Relaxed structures from a DFT study of W at the coincidence interface of Ru(0001) with N-terminated wurtzite AlN(000-1)

They can include metastable forms and reference structures, such as a clean host or a free molecule. Learned potentials proposed many of the starting structures, and made any amorphous part.

A slab (Al36N36Ru83W, net moment 5.8 μB), relaxed in r2SCAN with the first 30 atoms held:
156
Lattice="8.1129 4.684 0 -8.1129 4.684 0 0 0 36.14" pbc="T T F"
N 0.907 1.561 13.848
N -1.787 3.129 13.848
N 3.621 3.129 13.848
N -4.502 4.696 13.848
N 0.906 4.696 13.848
N 6.315 4.696 13.848
N -1.798 6.245 13.848
N 3.611 6.245 13.848
N 0.917 7.813 13.848
Al -2.706 1.585 14.47
Al 2.703 1.585 14.47
Al -5.38 3.128 14.47
Al 0.029 3.128 14.47
Al -2.706 4.672 14.47
Al 2.702 4.672 14.47
Al -0.001 6.269 14.47
Al -2.675 7.812 14.47
Al -0.002 9.356 14.47
Ru -3.597 3.128 16.94
Ru 1.811 3.128 16.94
Ru -0.893 7.812 16.94
Ru 0.455 0.797 16.967
Ru -0.9 3.12 16.967
Ru 4.509 3.12 16.967
Ru -4.939 5.469 16.967
Ru -2.249 5.481 16.967
Ru 0.47 5.468 16.967
Ru 3.16 5.481 16.967
Ru 5.879 5.468 16.967
Ru 1.804 7.804 16.967
N 0.009 0.006 6.502
N -2.696 4.69 6.502
N 2.713 4.69 6.502
N -2.696 1.567 6.647
N 2.713 1.567 6.647
N -5.4 3.128 6.647
N 0.009 3.128 6.647
N 5.417 3.129 6.647
N 0.009 6.251 6.647
Al 0.874 1.504 6.973
Al -1.83 3.191 6.974
Al 3.579 3.191 6.974
Al -4.426 4.69 6.973
Al 0.982 4.69 6.973
Al 6.391 4.69 6.973
Al -1.83 6.189 6.973
Al 3.578 6.189 6.974
Al 0.874 7.875 6.973
N 0.917 1.579 8.921
N -1.787 3.117 8.921
N 3.622 3.117 8.921
N -4.513 4.69 8.921
N 0.896 4.69 8.921
N 6.305 4.69 8.921
N -1.787 6.263 8.921
N 3.621 6.263 8.921
N 0.918 7.801 8.921
Al 0.008 0.005 9.429
Al -2.696 4.689 9.429
Al 2.713 4.689 9.429
Al -2.696 1.568 9.467
Al 2.713 1.568 9.467
Al -5.399 3.129 9.467
Al 0.009 3.129 9.467
Al 5.418 3.129 9.467
Al 0.008 6.252 9.467
N 0.008 0.004 11.364
N -2.697 1.569 11.383
N 2.712 1.569 11.383
N -5.398 3.129 11.383
N 0.011 3.129 11.383
N 5.419 3.129 11.383
N -2.696 4.688 11.364
N 2.712 4.688 11.364
N 0.008 6.253 11.383
Al 0.907 1.562 11.928
Al -1.792 3.131 11.928
Al 3.617 3.131 11.928
Al -4.498 4.693 11.928
Al 0.911 4.693 11.928
Al 6.319 4.693 11.928
Al -1.797 6.246 11.928
Al 3.612 6.246 11.928
Al 0.912 7.815 11.928
Ru -0.892 1.567 19.049
Ru 1.835 1.572 19.042
Ru -4.956 3.887 19.042
Ru -2.26 3.927 19.043
Ru 0.452 3.887 19.043
Ru 3.149 3.928 19.042
Ru 5.861 3.887 19.043
Ru -3.596 6.251 19.046
Ru -0.869 6.256 19.042
Ru 1.812 6.251 19.047
Ru 4.539 6.256 19.042
Ru 0.444 8.612 19.043
Ru 0.465 0.794 21.165
Ru -3.596 3.128 21.166
Ru -0.902 3.129 21.165
Ru 1.811 3.128 21.166
Ru 4.506 3.128 21.159
Ru -4.945 5.462 21.16
Ru -2.24 5.479 21.16
Ru 0.463 5.463 21.16
Ru 3.168 5.478 21.16
Ru 5.871 5.462 21.165
Ru -0.892 7.813 21.166
Ru 1.803 7.812 21.16
Ru -0.894 1.566 23.325
Ru 1.817 1.571 23.303
Ru -4.951 3.907 23.309
Ru -2.252 3.912 23.302
Ru 0.463 3.909 23.302
Ru 3.163 3.91 23.309
Ru 5.867 3.901 23.302
Ru -3.598 6.25 23.308
Ru 1.811 6.25 23.308
Ru -0.892 6.25 23.31
Ru 4.512 6.255 23.303
Ru 0.456 8.588 23.302
Ru 0.467 0.781 25.44
Ru -3.596 3.128 25.448
Ru -0.891 3.137 25.441
Ru 1.811 3.128 25.448
Ru 5.86 5.466 25.439
Ru -0.892 7.814 25.448
Ru 4.518 3.13 25.451
Ru -4.952 5.471 25.451
Ru -2.244 5.467 25.451
Ru 0.458 5.47 25.451
Ru 3.165 5.469 25.451
Ru 1.812 7.814 25.451
W -0.891 1.568 27.621
Ru 1.821 1.578 27.591
Ru -4.946 3.909 27.584
Ru -2.254 3.911 27.592
Ru 0.473 3.911 27.591
Ru 3.165 3.91 27.585
Ru 5.876 3.899 27.591
Ru -3.595 6.252 27.589
Ru -0.89 6.253 27.584
Ru 1.813 6.252 27.588
Ru 4.511 6.262 27.591
Ru 0.457 8.584 27.592
Ru -3.598 3.132 29.639
Ru 1.818 3.132 29.639
Ru 4.517 3.122 29.63
Ru -4.938 5.474 29.63
Ru -2.247 5.477 29.63
Ru 0.469 5.477 29.63
Ru 3.159 5.475 29.63
Ru -0.89 7.81 29.639
Ru 1.816 7.807 29.63
Ru 0.47 0.784 29.654
Ru -0.891 3.138 29.654
Ru 5.864 5.467 29.653

A slab (Al36N36Ru83W, net moment 1.6 μB), relaxed in r2SCAN with the first 30 atoms held:
156
Lattice="8.1129 4.684 0 -8.1129 4.684 0 0 0 36.14" pbc="T T F"
N 0.907 1.561 13.848
N -1.787 3.129 13.848
N 3.621 3.129 13.848
N -4.502 4.696 13.848
N 0.906 4.696 13.848
N 6.315 4.696 13.848
N -1.798 6.245 13.848
N 3.611 6.245 13.848
N 0.917 7.813 13.848
Al -2.706 1.585 14.47
Al 2.703 1.585 14.47
Al -5.38 3.128 14.47
Al 0.029 3.128 14.47
Al -2.706 4.672 14.47
Al 2.702 4.672 14.47
Al -0.001 6.269 14.47
Al -2.675 7.812 14.47
Al -0.002 9.356 14.47
Ru -3.597 3.128 16.94
Ru 1.811 3.128 16.94
Ru -0.893 7.812 16.94
Ru 0.455 0.797 16.967
Ru -0.9 3.12 16.967
Ru 4.509 3.12 16.967
Ru -4.939 5.469 16.967
Ru -2.249 5.481 16.967
Ru 0.47 5.468 16.967
Ru 3.16 5.481 16.967
Ru 5.879 5.468 16.967
Ru 1.804 7.804 16.967
W 1.811 3.128 5.458
N 2.635 1.701 6.293
N 0.164 3.128 6.293
N 2.636 4.556 6.293
N -2.685 1.55 6.543
N -5.42 3.129 6.543
N -2.685 4.708 6.542
N -0.004 6.274 6.525
N -2.67 7.813 6.525
N -0.004 9.352 6.524
Al -1.884 3.129 6.911
Al -4.453 4.612 6.911
Al 6.331 4.669 6.905
Al -1.782 6.272 6.905
Al 3.659 6.329 6.911
Al 0.886 7.813 6.905
Al 0.807 1.388 7.139
Al 3.822 3.129 7.138
Al 0.807 4.869 7.138
N -1.749 3.128 8.86
N -4.521 4.729 8.86
N 6.321 4.687 8.937
N 3.592 6.212 8.86
N -1.792 6.254 8.938
N 0.907 7.813 8.937
N 0.921 1.587 8.957
N 3.592 3.129 8.956
N 0.921 4.671 8.956
Al -2.69 1.558 9.385
Al -5.41 3.129 9.385
Al -2.69 4.699 9.385
Al -0.003 3.129 9.514
Al 2.719 4.7 9.514
Al -5.394 6.241 9.514
Al -0.009 6.282 9.457
Al -2.66 7.813 9.457
Al -0.009 9.343 9.457
N -2.702 1.578 11.347
N -5.388 3.129 11.347
N -2.702 4.679 11.346
N 0.01 0.008 11.385
N 2.713 1.567 11.401
N 0.009 3.129 11.401
N 5.415 3.129 11.385
N 2.713 4.69 11.401
N 0.01 6.249 11.385
Al 0.905 1.558 11.943
Al -1.806 3.129 11.922
Al 3.625 3.129 11.943
Al -4.492 4.68 11.922
Al 0.905 4.699 11.943
Al 6.312 4.701 11.911
Al -1.8 6.24 11.91
Al 3.62 6.261 11.922
Al 0.923 7.813 11.91
Ru -0.892 1.567 19.046
Ru 1.835 1.573 19.038
Ru -4.957 3.887 19.043
Ru -2.26 3.928 19.044
Ru 0.454 3.886 19.039
Ru 3.147 3.927 19.038
Ru 5.861 3.888 19.044
Ru -3.596 6.251 19.046
Ru -0.87 6.255 19.043
Ru 1.812 6.251 19.046
Ru 4.54 6.255 19.043
Ru 0.445 8.611 19.043
Ru 0.466 0.795 21.159
Ru -3.597 3.128 21.159
Ru -0.9 3.129 21.158
Ru 1.812 3.128 21.175
Ru 4.505 3.13 21.159
Ru -4.946 5.463 21.159
Ru -2.24 5.479 21.164
Ru 0.463 5.462 21.159
Ru 3.169 5.477 21.159
Ru 5.873 5.463 21.164
Ru -0.892 7.812 21.159
Ru 1.802 7.812 21.163
Ru -0.892 1.567 23.319
Ru 1.813 1.566 23.305
Ru -4.949 3.906 23.304
Ru -2.249 3.909 23.304
Ru 0.457 3.908 23.305
Ru 3.162 3.91 23.305
Ru 5.869 3.907 23.305
Ru 1.811 6.249 23.32
Ru -3.598 6.251 23.32
Ru -0.892 6.253 23.305
Ru 4.518 6.253 23.305
Ru 0.456 8.593 23.305
Ru 0.47 0.788 25.444
Ru -3.597 3.128 25.438
Ru -0.883 3.136 25.444
Ru 4.508 3.136 25.445
Ru -4.961 5.475 25.443
Ru 0.456 5.46 25.444
Ru 3.166 5.457 25.444
Ru 5.869 5.473 25.45
Ru -0.893 7.813 25.437
Ru 1.811 3.128 25.45
Ru -2.247 5.469 25.45
Ru 1.812 7.811 25.45
Ru -0.876 1.577 27.57
Ru 1.814 1.61 27.588
Ru -4.946 3.9 27.574
Ru -2.253 3.915 27.574
Ru 0.498 3.889 27.588
Ru 3.128 3.889 27.59
Ru 5.882 3.914 27.574
Ru 1.814 6.236 27.569
Ru -3.609 6.261 27.57
Ru -0.899 6.258 27.574
Ru 4.527 6.259 27.574
Ru 0.46 8.584 27.574
Ru 0.461 0.745 29.601
Ru -3.596 3.13 29.612
Ru -0.928 3.15 29.601
Ru 4.555 3.151 29.601
Ru -4.948 5.432 29.601
Ru -2.254 5.478 29.621
Ru 0.427 5.491 29.601
Ru 3.203 5.493 29.602
Ru 5.882 5.478 29.622
Ru -0.89 7.813 29.612
Ru 1.813 7.8 29.621
